Relaxed structures from a DFT study of B on Si's site in SiC (F-43m)

They can include metastable forms and reference structures, such as a clean host or a free molecule. Learned potentials proposed many of the starting structures, and made any amorphous part.

A periodic cell (BC128Si127, net moment 1 μB), relaxed in HSE06:
256
Lattice="-8.6976 8.6976 8.6976 8.6976 -8.6976 8.6976 8.6976 8.6976 -8.6976" pbc="T T T"
Si 6.524 8.696 -6.524
C 5.436 7.611 -5.437
C 9.783 7.61 -5.439
C 7.608 9.785 -5.435
Si 6.533 6.524 -4.36
Si 8.695 8.696 -4.35
Si 4.349 8.698 -4.348
C 3.262 3.26 -3.262
C 11.96 3.261 -3.263
C 5.442 5.437 -3.269
C 9.786 5.438 -3.264
C 3.262 7.61 -3.262
C 7.61 7.611 -3.263
C 5.433 9.788 -3.259
C 3.258 11.97 -3.251
Si 2.175 4.347 -2.174
Si 6.525 4.35 -2.179
Si 10.872 4.349 -2.176
Si 4.352 6.523 -2.178
Si 8.698 6.524 -2.176
Si 2.175 8.696 -2.174
Si 6.521 8.699 -2.175
Si 4.345 10.878 -2.17
C 11.959 1.087 -1.088
C 1.089 3.259 -1.085
C 5.437 3.262 -1.09
C 9.785 3.262 -1.089
C 14.14 3.254 -1.086
C 3.263 5.435 -1.089
C 7.611 5.436 -1.089
C 1.088 7.609 -1.086
C 5.436 7.61 -1.088
C 3.261 9.784 -1.087
C 7.602 9.791 -1.086
C 5.414 11.98 -1.081
C 3.161 14.206 -1.014
C 1.16 16.208 -1.014
B 1.969 15.016 -0.205
Si 8.697 0.001 -0.001
Si 13.046 0 0
Si 2.175 2.17 0.001
Si 6.528 2.18 -0.004
Si 10.872 2.174 -0.001
Si 0 4.347 0.001
Si 4.349 4.348 -0.001
Si 8.699 4.351 -0.002
Si 2.175 6.522 0.001
Si 6.523 6.523 -0.001
Si 0 8.696 0.001
Si 4.349 8.697 0
Si 2.173 10.87 -0.001
Si 4.306 13.075 0.005
Si 0.028 17.353 0.005
C 1.16 14.206 0.987
C 7.609 -1.087 1.087
C 11.958 -1.086 1.088
C 1.086 1.084 1.087
C 5.444 1.096 1.09
C 9.784 1.087 1.087
C 14.134 1.086 1.088
C -1.088 3.26 1.088
C 3.261 3.261 1.087
C 7.613 3.264 1.087
C 11.959 3.261 1.086
C 1.085 5.435 1.089
C 5.436 5.436 1.087
C 9.786 5.437 1.086
C -1.088 7.61 1.088
C 3.262 7.61 1.088
C 7.609 7.611 1.086
C 1.087 9.784 1.087
C 5.435 9.785 1.088
C -1.077 11.97 1.084
C 3.26 11.955 1.086
C 3.354 -0.994 1.18
Si 2.179 13.075 2.132
Si 0.028 15.226 2.132
Si 8.697 -2.176 2.175
Si 13.046 -2.174 2.175
Si 2.159 0.009 2.184
Si 6.525 0 2.175
Si 10.871 0.002 2.176
Si -0.003 2.173 2.173
Si 4.349 2.177 2.175
Si 8.698 2.175 2.174
Si 13.046 2.175 2.175
Si -2.177 4.348 2.176
Si 2.173 4.348 2.175
Si 6.523 4.35 2.174
Si 10.873 4.349 2.173
Si -0.004 6.523 2.178
Si 4.35 6.523 2.176
Si 8.697 6.524 2.173
Si -2.174 8.698 2.175
Si 2.174 8.697 2.175
Si 6.524 8.698 2.175
Si 0.004 10.878 2.171
Si 4.347 10.873 2.173
Si -2.169 13.051 2.171
C 1.093 11.98 3.24
C -1.067 14.14 3.24
C 11.959 -3.263 3.262
C 5.444 -1.085 3.27
C 9.784 -1.088 3.262
C 3.264 1.096 3.27
C 7.612 1.088 3.262
C 11.959 1.09 3.265
C -3.265 3.264 3.265
C 1.084 3.262 3.263
C 5.436 3.263 3.262
C 9.785 3.262 3.261
C -1.095 5.437 3.268
C 3.261 5.436 3.262
C 7.61 5.436 3.261
C -3.263 7.611 3.262
C 1.086 7.61 3.262
C 5.439 7.61 3.265
C -1.085 9.788 3.259
C 3.262 9.785 3.261
C -3.258 11.962 3.259
C 5.436 11.957 3.262
C 3.261 14.133 3.258
Si 2.175 -2.173 4.345
Si 10.872 -2.176 4.349
Si 8.698 -0.001 4.349
Si 6.523 2.174 4.349
Si 4.348 4.35 4.349
Si 8.696 4.347 4.346
Si 2.173 6.523 4.349
Si 10.871 6.522 4.347
Si -4.35 8.696 4.35
Si -0.001 8.699 4.347
Si 4.349 8.698 4.35
Si -2.173 10.874 4.346
Si 2.175 10.882 4.337
Si -4.348 13.046 4.347
Si 4.347 13.044 4.347
Si 0.005 13.052 4.338
Si 6.528 -2.179 4.354
Si 4.349 0 4.351
Si -2.177 2.176 4.351
Si 2.17 2.18 4.354
Si 10.87 2.179 4.353
Si -0.005 4.35 4.351
Si -4.353 4.353 4.355
Si -2.186 6.524 4.359
Si 6.527 6.522 4.353
C 5.437 -3.265 5.436
C 9.785 -3.263 5.437
C 3.261 -1.087 5.435
C 7.613 -1.088 5.439
C 1.084 1.088 5.436
C 5.436 1.088 5.437
C 9.785 1.086 5.436
C -1.094 3.265 5.44
C 3.261 3.264 5.439
C 7.609 3.261 5.435
C 1.085 5.436 5.437
C 5.435 5.436 5.436
C 9.781 5.433 5.431
C -1.089 7.611 5.436
C 3.26 7.611 5.435
C 7.62 7.607 5.446
C -3.261 9.785 5.434
C 1.088 9.791 5.428
C 5.439 9.782 5.439
C -1.084 11.963 5.429
C -3.284 5.442 5.457
Si 6.525 -4.354 6.524
Si 4.349 -2.176 6.523
Si 8.699 -2.176 6.525
Si 2.173 0.001 6.523
Si 6.523 -0.001 6.524
Si -0.005 2.177 6.524
Si 4.348 2.175 6.524
Si 8.696 2.171 6.522
Si 6.52 4.347 6.522
Si -2.186 4.354 6.529
Si 2.172 4.351 6.525
Si 10.859 4.358 6.533
Si -0.002 6.524 6.524
Si 4.347 6.524 6.523
Si 8.707 6.511 6.533
Si -2.176 8.696 6.521
Si 2.173 8.701 6.52
Si 6.529 8.694 6.528
Si -4.35 10.87 6.521
Si 0.001 10.875 6.518
Si 4.35 10.87 6.523
Si -4.392 6.528 6.552
Si -6.518 8.655 6.552
C 3.263 -3.263 7.61
C 7.611 -3.263 7.611
C 1.085 -1.086 7.61
C 5.436 -1.088 7.61
C 3.261 1.087 7.61
C 7.61 1.086 7.611
C 1.085 3.262 7.611
C 5.435 3.262 7.611
C 9.781 3.257 7.607
C -1.09 5.438 7.612
C 3.26 5.437 7.612
C 7.605 5.433 7.607
C -3.265 7.61 7.609
C 1.086 7.612 7.609
C 5.435 7.61 7.611
C -5.437 9.781 7.609
C -1.087 9.786 7.607
C 7.631 9.763 7.616
Si 6.533 -6.535 8.699
Si 4.352 -4.353 8.697
Si 2.175 -2.173 8.697
Si 6.523 -2.176 8.698
Si -0.004 0.003 8.697
Si 4.35 0.002 8.697
Si -2.186 2.185 8.699
Si 2.173 2.174 8.698
Si 6.527 2.179 8.696
Si -0.002 4.349 8.698
Si 4.347 4.349 8.699
Si 8.707 4.358 8.685
Si -2.179 6.524 8.699
Si 2.173 6.524 8.699
Si 6.521 6.522 8.697
Si -4.34 8.707 8.683
C 5.436 -3.263 9.785
C 3.262 -1.086 9.784
C 1.086 1.087 9.785
C 5.439 1.09 9.785
C -1.089 3.261 9.786
C 3.26 3.261 9.785
C -3.265 5.435 9.784
C 1.086 5.434 9.787
C 5.435 5.436 9.784
C 7.606 7.609 9.783
Si 4.349 -2.174 10.872
Si 2.174 0 10.872
Si -0.001 2.172 10.874
Si 4.349 2.175 10.872
Si -2.176 4.347 10.871
Si 2.173 4.345 10.875
Si -4.34 6.509 10.882
C 3.261 -3.262 11.958
C 1.087 -1.088 11.958
C -1.085 1.084 11.963
C 3.262 1.086 11.96
C 1.088 3.254 11.966
C -1.087 5.433 11.96
Si -2.173 2.172 13.048
Si 0.001 4.344 13.049
Si 0.004 -0.004 13.052
Si 2.175 2.163 13.057
C 3.26 -1.089 14.13
C -1.084 3.255 14.138
C 1.093 1.065 14.154
Si 0.005 2.164 15.227

A periodic cell (BC128Si127, charge -1), relaxed in HSE06:
256
Lattice="-8.6976 8.6976 8.6976 8.6976 -8.6976 8.6976 8.6976 8.6976 -8.6976" pbc="T T T"
C 7.612 7.61 -7.611
Si 6.53 8.694 -6.527
C 5.437 7.611 -5.437
Si 6.532 6.523 -4.359
Si 4.35 8.699 -4.348
C 3.262 3.26 -3.261
C 7.612 3.264 -3.265
C 11.96 3.262 -3.263
C 5.44 5.436 -3.266
C 9.785 5.437 -3.262
C 3.261 7.611 -3.262
C 7.611 7.611 -3.263
C 5.433 9.788 -3.26
C 3.257 11.973 -3.248
Si 8.695 2.175 -2.176
Si 2.174 4.346 -2.174
Si 6.523 4.347 -2.176
Si 10.871 4.349 -2.177
Si 4.351 6.523 -2.177
Si 8.697 6.523 -2.177
Si 2.174 8.7 -2.174
Si 6.522 8.699 -2.176
Si 4.345 10.882 -2.171
Si 2.179 13.084 -2.137
C 11.959 1.087 -1.088
C 1.087 3.261 -1.087
C 5.435 3.26 -1.088
C 9.784 3.261 -1.088
C 3.262 5.436 -1.088
C 7.61 5.436 -1.087
C 5.436 7.611 -1.088
C 3.26 9.786 -1.087
C 1.087 11.962 -1.087
Si 8.695 -0.001 0
Si 13.048 0 0
Si 2.174 2.166 0
Si 6.513 2.164 0.001
Si 10.871 2.174 0
Si 0 4.346 0
Si 4.348 4.346 0
Si 8.695 4.346 0
Si 2.174 6.523 0
Si 6.523 6.523 0
Si 0 8.7 0
Si 4.348 8.7 0
Si 2.174 10.881 0
Si 0.037 13.084 0.005
C 1.158 14.205 1.016
C 7.609 -1.088 1.087
C 11.959 -1.086 1.088
C 1.087 1.085 1.087
C 5.421 1.073 1.083
C 9.784 1.087 1.087
C 14.134 1.087 1.088
C -1.087 3.261 1.088
C 3.26 3.261 1.087
C 7.606 3.257 1.087
C 11.959 3.261 1.087
C 1.086 5.436 1.088
C 5.436 5.436 1.087
C 9.783 5.435 1.087
C -1.088 7.611 1.088
C 3.262 7.61 1.088
C 7.61 7.611 1.087
C 1.087 9.786 1.087
C 5.435 9.786 1.088
C -1.074 11.973 1.083
C 3.261 11.962 1.087
Si 2.179 -0.038 2.137
Si 2.169 13.084 2.137
Si 0.037 15.216 2.137
Si 8.695 -2.174 2.174
Si 13.048 -2.175 2.174
Si 6.513 -0.004 2.171
Si 10.872 0.002 2.177
Si 0.003 2.167 2.17
Si 4.345 2.165 2.171
Si 8.695 2.174 2.176
Si 13.048 2.175 2.176
Si -2.176 4.347 2.176
Si 2.174 4.346 2.174
Si 6.522 4.347 2.176
Si 10.872 4.349 2.177
Si -0.003 6.523 2.177
Si 4.351 6.523 2.177
Si 8.697 6.523 2.177
Si -2.175 8.699 2.176
Si 2.174 8.7 2.174
Si 6.523 8.699 2.176
Si 0.003 10.882 2.171
Si 4.344 10.879 2.17
Si -2.165 13.05 2.171
C 5.421 -1.092 3.247
C 3.256 1.073 3.248
C 1.091 11.973 3.248
C -1.074 14.138 3.248
C 11.959 -3.262 3.262
C 1.087 -1.088 3.259
C 9.784 -1.087 3.262
C -1.088 1.087 3.262
C 7.607 1.085 3.26
C 11.958 1.091 3.266
C -3.264 3.264 3.265
C 1.086 3.26 3.261
C 5.433 3.258 3.26
C 9.783 3.262 3.263
C -1.092 5.437 3.266
C 3.261 5.436 3.262
C 7.611 5.435 3.263
C -3.263 7.611 3.263
C 1.086 7.611 3.262
C 5.44 7.61 3.266
C -1.086 9.788 3.26
C 3.262 9.786 3.261
C -3.259 11.961 3.26
Si 8.695 -4.35 4.349
Si 2.174 -2.174 4.34
Si 6.513 -2.174 4.339
Si 10.871 -2.175 4.349
Si 0.003 -0.004 4.342
Si 4.345 -0.004 4.339
Si 8.696 0.002 4.348
Si -2.175 2.174 4.349
Si 2.175 2.165 4.339
Si 6.523 2.174 4.349
Si -0.002 4.347 4.349
Si 4.35 4.347 4.348
Si 2.174 6.523 4.349
Si -0.002 8.699 4.348
Si 4.35 8.699 4.349
Si -2.175 10.872 4.349
Si 2.173 10.882 4.339
Si -4.348 13.045 4.348
Si 0.003 13.05 4.339
Si 10.872 2.184 4.359
Si -4.353 4.352 4.358
Si 8.701 4.353 4.356
Si -2.185 6.522 4.359
Si 6.533 6.524 4.359
Si -4.353 8.694 4.356
C 7.612 -5.439 5.438
C 5.435 -3.263 5.435
C 9.784 -3.262 5.436
C 3.26 -1.088 5.435
C 7.606 -1.088 5.432
C 1.086 1.086 5.435
C 5.433 1.085 5.433
C 9.783 1.088 5.437
C -1.091 3.264 5.438
C 3.261 3.257 5.432
C 7.61 3.261 5.436
C 1.086 5.436 5.436
C 5.437 5.435 5.437
C 9.785 5.436 5.438
C -5.437 7.61 5.438
C -1.089 7.611 5.437
C 3.261 7.611 5.436
C -3.262 9.785 5.436
C 1.087 9.789 5.432
C 5.438 9.783 5.438
C -3.276 5.44 5.45
C 7.624 7.606 5.45
Si 6.523 -4.35 6.522
Si 4.348 -2.174 6.521
Si 8.695 -2.174 6.521
Si 2.174 0 6.521
Si 6.522 0.002 6.522
Si -0.002 2.175 6.522
Si 4.35 2.174 6.522
Si 8.701 2.182 6.527
Si 2.174 4.346 6.521
Si -2.184 4.352 6.527
Si 6.53 4.353 6.527
Si -0.003 6.523 6.524
Si 4.351 6.523 6.524
Si -2.182 8.693 6.527
Si 2.173 8.7 6.521
Si 6.532 8.694 6.527
Si -4.354 10.865 6.527
Si 4.35 10.872 6.522
Si -4.387 6.518 6.561
Si 8.735 6.528 6.561
Si -6.529 8.66 6.561
C 5.44 -5.44 7.611
C 3.262 -3.263 7.61
C 7.61 -3.262 7.61
C 1.086 -1.086 7.61
C 5.436 -1.087 7.61
C 9.783 -1.087 7.609
C -1.092 1.091 7.611
C 3.261 1.087 7.61
C 7.611 1.088 7.609
C -3.276 3.276 7.615
C 1.086 3.261 7.61
C 5.437 3.262 7.609
C -1.088 5.437 7.611
C 3.261 5.435 7.609
C 7.612 5.436 7.611
C -3.264 7.61 7.611
C 1.087 7.611 7.609
C 5.436 7.61 7.611
C -5.437 9.783 7.611
C -1.089 9.784 7.609
C -5.508 5.507 7.682
C -7.54 7.539 7.682
Si 6.532 -6.533 8.697
Si 4.351 -4.351 8.697
Si 2.174 -2.175 8.698
Si 6.523 -2.174 8.698
Si -0.003 0.002 8.697
Si 4.351 0.002 8.698
Si -2.185 2.184 8.697
Si 2.174 2.174 8.698
Si 6.533 2.184 8.698
Si -0.003 4.349 8.697
Si 4.351 4.349 8.698
Si -4.387 4.386 8.692
B -6.524 6.523 8.697
Si -2.184 6.523 8.698
Si 2.174 6.523 8.698
Si 6.531 6.523 8.698
Si -8.661 8.66 8.692
Si -4.387 8.66 8.703
C -5.508 7.539 9.713
C 5.436 -3.262 9.785
C 3.262 -1.086 9.785
C 1.086 1.087 9.785
C 5.44 1.091 9.784
C -1.089 3.262 9.786
C 3.261 3.261 9.785
C -3.264 5.436 9.785
C 1.087 5.435 9.786
C 5.436 5.437 9.784
Si -4.387 6.528 10.834
Si 4.348 -2.175 10.874
Si 2.174 -0.001 10.874
Si -0.002 2.174 10.874
Si 4.35 2.175 10.874
Si 2.174 4.346 10.874
Si -2.182 4.353 10.868
C 3.26 -3.261 11.96
C 1.087 -1.088 11.96
C -1.086 1.085 11.962
C 3.262 1.086 11.96
C -3.262 3.261 11.959
C 1.087 3.257 11.963
C -5.437 5.436 11.957
C -1.089 5.435 11.959
Si -2.175 2.174 13.047
Si -4.354 4.353 13.039
Si 2.174 -2.175 13.055
Si 0.003 -0.004 13.056
Si 2.173 2.164 13.056
C 1.091 1.073 14.148
Si 0.003 2.165 15.224
C -1.074 1.073 16.313

A periodic cell (BC128Si127, net moment 1 μB), relaxed in DD-r2SCAN (15.3% exact exchange):
256
Lattice="-8.6887 8.6887 8.6887 8.6887 -8.6887 8.6887 8.6887 8.6887 -8.6887" pbc="T T T"
Si 6.516 8.687 -6.517
C 5.43 7.603 -5.431
C 9.773 7.602 -5.434
C 7.599 9.775 -5.43
C 5.426 11.949 -5.427
Si 6.525 6.517 -4.355
Si 4.343 8.689 -4.343
Si 8.685 8.688 -4.346
Si 6.513 10.863 -4.342
C 3.258 3.257 -3.258
C 11.947 3.258 -3.259
C 5.435 5.431 -3.265
C 9.775 5.432 -3.261
C 3.257 7.602 -3.259
C 7.601 7.603 -3.259
C 5.426 9.778 -3.255
C 3.254 11.956 -3.249
Si 2.172 4.342 -2.171
Si 6.518 4.345 -2.177
Si 10.86 4.345 -2.174
Si 4.346 6.516 -2.175
Si 8.688 6.517 -2.174
Si 2.172 8.687 -2.172
Si 6.513 8.69 -2.172
Si 4.34 10.866 -2.167
C 11.945 1.086 -1.087
C 1.087 3.255 -1.084
C 5.43 3.258 -1.089
C 9.774 3.259 -1.088
C 14.124 3.251 -1.085
C 3.259 5.43 -1.087
C 7.602 5.431 -1.087
C 1.086 7.602 -1.085
C 5.429 7.602 -1.087
C 3.256 9.774 -1.086
C 7.594 9.781 -1.085
C 5.407 11.967 -1.08
C 3.157 14.189 -1.016
C 1.154 16.191 -1.016
B 1.959 14.993 -0.211
Si 4.355 0.012 -0.013
Si 8.687 0.001 -0.001
Si 13.031 0 0
Si 2.172 2.168 0.002
Si 6.521 2.178 -0.003
Si 10.86 2.172 -0.001
Si 15.214 2.161 0.001
Si -0.001 4.342 0.001
Si 4.344 4.344 -0.001
Si 8.689 4.346 -0.001
Si 13.035 4.341 0
Si 2.172 6.515 0.001
Si 6.515 6.516 -0.001
Si -0.001 8.687 0.001
Si 4.343 8.688 0
Si 8.684 8.692 0
Si 2.17 10.859 -0.001
Si 6.504 10.871 0.001
Si 4.3 13.061 0.006
Si 0.027 17.335 0.006
C 1.154 14.189 0.986
C 7.601 -1.086 1.086
C 11.945 -1.085 1.088
C 1.084 1.082 1.086
C 5.439 1.096 1.089
C 9.773 1.086 1.086
C 14.118 1.085 1.087
C -1.087 3.257 1.087
C 3.257 3.257 1.086
C 7.604 3.261 1.086
C 11.946 3.257 1.086
C 1.083 5.43 1.088
C 5.429 5.43 1.086
C 9.775 5.431 1.085
C -1.088 7.602 1.087
C 3.258 7.602 1.088
C 7.601 7.603 1.086
C 1.085 9.774 1.086
C 5.428 9.775 1.087
C 3.255 11.943 1.085
C -1.078 11.956 1.083
C 3.359 -0.984 1.189
Si 2.177 13.061 2.13
Si 0.027 15.211 2.13
Si 4.355 -2.186 2.184
Si 8.687 -2.174 2.173
Si 13.031 -2.172 2.173
Si 2.157 0.012 2.184
Si 6.518 0.001 2.174
Si 10.859 0.001 2.174
Si -0.003 2.17 2.171
Si 4.344 2.175 2.174
Si 8.689 2.172 2.172
Si 13.032 2.173 2.173
Si -2.175 4.344 2.174
Si 2.17 4.344 2.173
Si 6.516 4.345 2.172
Si 10.86 4.344 2.171
Si -0.005 6.516 2.176
Si 4.344 6.516 2.174
Si 8.688 6.517 2.171
Si -2.172 8.689 2.173
Si 2.171 8.688 2.173
Si 6.516 8.689 2.173
Si 0.003 10.866 2.169
Si 4.342 10.861 2.171
Si -2.168 13.037 2.169
C 1.091 11.967 3.237
C -1.067 14.125 3.237
C 11.945 -3.259 3.259
C 5.439 -1.083 3.268
C 9.773 -1.087 3.259
C 3.26 1.096 3.268
C 7.603 1.087 3.26
C 11.945 1.089 3.262
C 1.082 3.258 3.26
C 5.43 3.26 3.26
C 9.774 3.258 3.258
C -1.095 5.431 3.265
C 3.256 5.43 3.259
C 7.601 5.431 3.258
C 11.945 5.43 3.258
C -3.26 7.603 3.259
C 1.084 7.602 3.259
C 5.432 7.602 3.262
C 9.774 7.602 3.258
C -1.085 9.778 3.256
C 3.258 9.775 3.258
C 7.604 9.772 3.262
C -3.256 11.949 3.256
C 5.43 11.945 3.259
C 3.257 14.118 3.255
Si 2.172 -2.171 4.341
Si 10.86 -2.174 4.345
Si 4.344 0.001 4.348
Si 8.689 -0.001 4.345
Si 6.515 2.172 4.345
Si 10.858 2.176 4.349
Si -0.006 4.345 4.347
Si 4.342 4.345 4.345
Si 8.686 4.342 4.341
Si 2.17 6.516 4.345
Si 6.519 6.515 4.349
Si 10.858 6.515 4.343
Si -4.347 8.687 4.345
Si -0.002 8.69 4.343
Si 4.344 8.689 4.346
Si -2.172 10.863 4.342
Si 2.172 10.871 4.333
Si 6.517 10.858 4.347
Si -4.344 13.032 4.343
Si 0.004 13.039 4.334
Si 4.342 13.031 4.343
Si 6.521 -2.176 4.351
Si 2.167 2.178 4.351
Si -4.349 4.349 4.35
Si -2.185 6.517 4.355
C 5.43 -3.262 5.431
C 9.774 -3.26 5.431
C 3.257 -1.086 5.43
C 7.604 -1.087 5.434
C 1.082 1.087 5.431
C 5.43 1.087 5.433
C 9.774 1.085 5.431
C -1.094 3.262 5.435
C 3.257 3.261 5.434
C 7.601 3.257 5.43
C 1.083 5.431 5.431
C 5.428 5.431 5.431
C 9.77 5.426 5.425
C -1.089 7.603 5.431
C 3.256 7.603 5.43
C 7.611 7.599 5.44
C -3.259 9.775 5.429
C 1.086 9.781 5.423
C 5.433 9.772 5.433
C -1.083 11.951 5.424
C -3.281 5.436 5.451
Si 6.518 -4.349 6.518
Si 4.344 -2.173 6.516
Si 8.689 -2.174 6.519
Si 2.17 0.001 6.516
Si 6.516 -0.001 6.518
Si -0.006 2.175 6.518
Si 4.342 2.172 6.518
Si 8.686 2.169 6.515
Si -2.184 4.35 6.523
Si 2.169 4.346 6.519
Si 6.512 4.342 6.515
Si 10.846 4.352 6.524
Si -4.388 6.522 6.545
Si -0.003 6.517 6.517
Si 4.342 6.517 6.517
Si 8.695 6.503 6.524
Si -6.512 8.646 6.545
Si -2.175 8.688 6.515
Si 2.17 8.692 6.513
Si 6.521 8.685 6.521
Si -4.347 10.859 6.515
Si 0 10.863 6.512
Si 4.345 10.859 6.516
C 3.259 -3.26 7.602
C 7.602 -3.26 7.603
C 1.083 -1.084 7.602
C 5.429 -1.087 7.603
C 3.256 1.086 7.603
C 7.601 1.085 7.603
C 1.083 3.259 7.603
C 5.428 3.258 7.603
C 9.77 3.252 7.599
C -1.09 5.432 7.605
C 3.256 5.431 7.604
C 7.596 5.426 7.599
C -3.263 7.602 7.602
C 1.084 7.604 7.601
C 5.428 7.602 7.603
C -5.432 9.771 7.602
C -1.087 9.776 7.6
C 7.622 9.753 7.609
Si 2.172 -2.171 8.688
Si 6.515 -2.174 8.689
Si 4.344 0.001 8.689
Si 2.17 2.172 8.689
Si 6.519 2.176 8.687
Si -0.003 4.345 8.69
Si 4.342 4.344 8.69
Si 8.695 4.352 8.676
Si -2.178 6.518 8.69
Si 2.17 6.517 8.69
Si 6.513 6.515 8.688
C 5.429 -3.259 9.775
C 3.258 -1.085 9.774
C 1.084 1.086 9.775
C 5.432 1.089 9.775
C -1.089 3.258 9.776
C 3.256 3.257 9.775
C -3.263 5.43 9.775
C 1.084 5.429 9.777
C 5.428 5.43 9.774
C 7.597 7.601 9.774
Si 4.343 -2.172 10.861
Si 2.171 0 10.861
Si -0.002 2.17 10.863
Si 4.344 2.173 10.861
Si -2.175 4.342 10.86
Si 2.17 4.341 10.864
C 3.258 1.085 11.948
C -1.087 5.427 11.948
C 1.086 3.251 11.953
Si 0.003 -0.004 13.039
Si 2.172 2.161 13.044
Si 0 4.339 13.036
C 3.255 -1.088 14.115
C 1.091 1.064 14.14
C -1.083 3.251 14.123
Si 0.004 2.161 15.211
